Relaxed crystal structures

Tm2Ir9B6 (P6/mmm), relaxed in r2SCAN:
{"group": "P6/mmm", "cell": {"a": 5.586, "c": 8.595}, "sites": [["Tm", "2e", 0, 0, 0.2013], ["Ir", "3f", 0.5, 0, 0], ["Ir", "6i", 0.5, 0, 0.3355], ["B", "2d", "1/3", "2/3", 0.5], ["B", "4h", "1/3", "2/3", 0.1677]]}

NdIr2B2 (Fddd), relaxed in r2SCAN:
{"group": "Fddd", "origin": 2, "cell": {"a": 6.052, "b": 9.384, "c": 10.576}, "sites": [["Nd", "8a", 0.125, 0.125, 0.125], ["Ir", "16g", 0.125, 0.125, 0.4948], ["B", "16f", 0.125, 0.4461, 0.125]]}

NdIr3B2 (P6/mmm), relaxed in r2SCAN:
{"group": "P6/mmm", "cell": {"a": 5.518, "c": 3.119}, "sites": [["Nd", "1a", 0, 0, 0], ["Ir", "3g", 0.5, 0, 0.5], ["B", "2c", "1/3", "2/3", 0]]}

NdIr3B2 (P6/mmm), relaxed in PBEsol:
{"group": "P6/mmm", "cell": {"a": 5.485, "c": 3.107}, "sites": [["Nd", "1a", 0, 0, 0], ["Ir", "3g", 0.5, 0, 0.5], ["B", "2c", "1/3", "2/3", 0]]}

Ir7Zn5B3 (Pmma), relaxed in r2SCAN:
{"group": "Pmma", "cell": {"a": 11.151, "b": 2.847, "c": 11.759}, "sites": [["Ir", "2a", 0, 0, 0], ["Ir", "2e", 0.25, 0, 0.0237], ["Ir", "2e", 0.25, 0, 0.6809], ["Ir", "4i", 0.0813, 0, 0.2218], ["Ir", "4i", 0.1241, 0, 0.4628], ["Zn", "2f", 0.25, 0.5, 0.3126], ["Zn", "4j", 0.0485, 0.5, 0.6368], ["Zn", "4j", 0.1316, 0.5, 0.8459], ["B", "2f", 0.25, 0.5, 0.5371], ["B", "4j", 0.1177, 0.5, 0.0926]]}

Ir11Zn6B5 (Pmm2), relaxed in r2SCAN:
{"group": "Pmm2", "cell": {"a": 2.871, "b": 11.275, "c": 8.436}, "sites": [["Ir", "1a", 0, 0, 0], ["Ir", "2g", 0, 0.1204, 0.2742], ["Ir", "2g", 0, 0.1207, 0.7038], ["Ir", "2g", 0, 0.319, 0.5016], ["Ir", "2g", 0, 0.35, 0.8337], ["Ir", "2g", 0, 0.3594, 0.1783], ["Zn", "1c", 0.5, 0, 0.4842], ["Zn", "1d", 0.5, 0.5, 0.0006], ["Zn", "1d", 0.5, 0.5, 0.3601], ["Zn", "1d", 0.5, 0.5, 0.6578], ["Zn", "2h", 0.5, 0.2007, 0.0149], ["B", "1c", 0.5, 0, 0.8198], ["B", "2h", 0.5, 0.2562, 0.3157], ["B", "2h", 0.5, 0.2662, 0.6843]]}

ScIr2B2 (I4/mmm), relaxed in r2SCAN:
{"group": "I4/mmm", "cell": {"a": 3.816, "c": 8.455}, "sites": [["Sc", "2a", 0, 0, 0], ["Ir", "4d", 0, 0.5, 0.25], ["B", "4e", 0, 0, 0.383]]}

ScIr2B2 (Fddd), relaxed in r2SCAN:
{"group": "Fddd", "origin": 2, "cell": {"a": 5.254, "b": 9.248, "c": 11.355}, "sites": [["Sc", "8a", 0.125, 0.125, 0.125], ["Ir", "16g", 0.125, 0.125, 0.5022], ["B", "16f", 0.125, 0.4467, 0.125]]}
